Relaxed surfaces of Ba2TiZr2O8 (Cm)

Miller indices refer to the conventional cell with roughly a = 4.2 Å, b = 21.1 Å, c = 4.1 Å, beta = 90.1°. A slab's termination, or an adsorbate's site, needn't be the most stable one. Unless it was free, the lattice is the bulk crystal's, which may come from another functional.

A (010) slab (2 Ba, 8 O, 1 Ti and 2 Zr atoms), relaxed in r2SCAN:
13
Lattice="4.0857 0 0 0.0187 4.1746 0 0 0 24.5688" pbc="T T F"
O 2.039 4.129 8.119
Zr 4.083 4.151 8.313
O 4.077 2.049 8.376
Ba 2.053 2.093 10.251
O 4.05 4.114 10.331
Ti 0.102 0.127 12.284
O 4.062 1.934 12.284
O 1.954 4.119 12.284
O 4.05 4.114 14.238
Ba 2.053 2.093 14.318
O 4.077 2.049 16.193
Zr 4.083 4.151 16.256
O 2.039 4.129 16.449

A (001) slab (6 Ba, 24 O, 3 Ti and 6 Zr atoms), relaxed in r2SCAN with the first 13 atoms held:
39
Lattice="4.1747 0 0 2.0873 10.6378 0 0 0 26.0655" pbc="T T F"
O 1.971 0 12.006
O 4.119 1.947 11.986
Zr 4.186 4.069 12.008
O 2.098 4.384 12.001
O 4.186 6.253 12.001
Zr 2.098 6.569 12.008
O 2.032 8.691 11.986
Ti 0.136 0 12.129
O 4.163 0 13.977
O 4.21 3.8 14.044
O 2.122 6.838 14.044
Ba 2.139 1.97 14.08
Ba 4.226 8.668 14.08
O 4.103 1.961 7.742
O 2.066 4.428 7.659
O 4.154 6.21 7.659
O 2.016 8.677 7.742
Zr 4.157 3.97 7.939
Zr 2.07 6.667 7.939
Ti 0.152 0 8.045
O 1.921 0 8.005
O 4.132 0 9.847
O 4.178 3.843 9.837
O 2.091 6.795 9.837
Ba 2.12 1.912 9.989
Ba 4.207 8.726 9.989
O 4.117 1.917 15.999
O 2.03 8.72 15.999
O 2 0 16.121
Zr 4.21 4.055 16.225
O 2.122 4.375 16.162
O 4.209 6.263 16.162
Zr 2.122 6.582 16.225
Ti 0.142 0 16.291
O 0.011 0 18.093
O 4.238 3.553 18.096
O 2.15 7.085 18.096
Ba 2.171 2.063 18.184
Ba 4.259 8.575 18.184

A (110) slab (12 Ba, 48 O, 6 Ti and 12 Zr atoms), relaxed in r2SCAN with the first 28 atoms held:
78
Lattice="8.1713 0 0 0.0093 10.8406 0 0 0 28.0896" pbc="T T F"
Ba 2.086 10.114 11.997
Ba 6.172 10.114 11.997
O 0.007 7.739 12.431
O 4.093 7.739 12.431
O 2.05 5.334 12.918
O 6.136 5.334 12.918
Zr 0.014 5.596 12.851
Zr 4.1 5.596 12.851
O 4.077 3.5 13.195
O 8.163 3.5 13.195
O 1.983 1.597 13.604
O 6.069 1.597 13.604
Ti 0.136 1.627 13.757
Ti 4.221 1.627 13.757
O 4.086 10.52 13.944
O 8.172 10.52 13.944
Zr 0.024 8.45 14.418
Zr 4.109 8.45 14.418
O 2.059 8.718 14.381
O 6.145 8.718 14.381
O 0.017 6.307 14.839
O 4.102 6.307 14.839
Ba 2.095 3.944 15.334
Ba 6.181 3.944 15.334
O 0.02 1.98 15.558
O 4.106 1.98 15.558
Ba 2.095 0.078 16.093
Ba 6.181 0.078 16.093
Ba 1.988 9.225 8.134
O 0.12 6.87 8.43
O 3.943 6.859 8.422
O 2.031 4.573 8.476
O 6.116 4.663 8.474
Zr 0.011 4.859 8.775
Zr 4.075 4.853 8.768
O 4.067 2.732 9.369
O 8.128 2.771 9.416
O 1.87 0.757 9.504
O 4.009 9.793 9.744
Ti 0.062 0.934 9.836
Ti 4.274 0.922 9.828
O 6.078 0.86 9.761
O 8.135 9.755 9.794
Zr 4.124 7.715 10.206
Zr 8.087 7.715 10.223
O 2.03 7.979 10.344
O 6.101 7.877 10.477
O 4.094 5.417 10.734
O 8.155 5.423 10.742
Ba 2.077 3.173 11.146
Ba 6.156 3.231 11.171
O 0.041 1.145 11.642
O 4.054 1.142 11.625
O 0.017 8.603 16.63
O 4.116 8.609 16.631
Zr 0.044 6.37 16.93
Zr 4.113 6.384 16.938
O 6.157 6.131 17.004
O 2.074 6.129 17.06
O 0.028 4.32 17.324
O 4.093 4.326 17.341
O 2.033 2.397 17.684
O 6.08 2.373 17.671
Ti 0.17 2.33 17.836
Ti 4.175 2.349 17.845
O 4.207 0.386 18.096
O 8.097 0.404 18.082
Zr 0.063 9.069 18.568
Zr 4.086 9.092 18.569
O 4.156 7.081 18.901
O 8.172 7.068 18.901
O 2.072 9.312 18.936
Ba 2.102 4.625 19.225
Ba 6.185 4.791 19.173
O 6.175 9.4 19.165
O 4.233 2.856 19.579
O 8.092 2.855 19.554
Ba 6.194 1.011 19.931
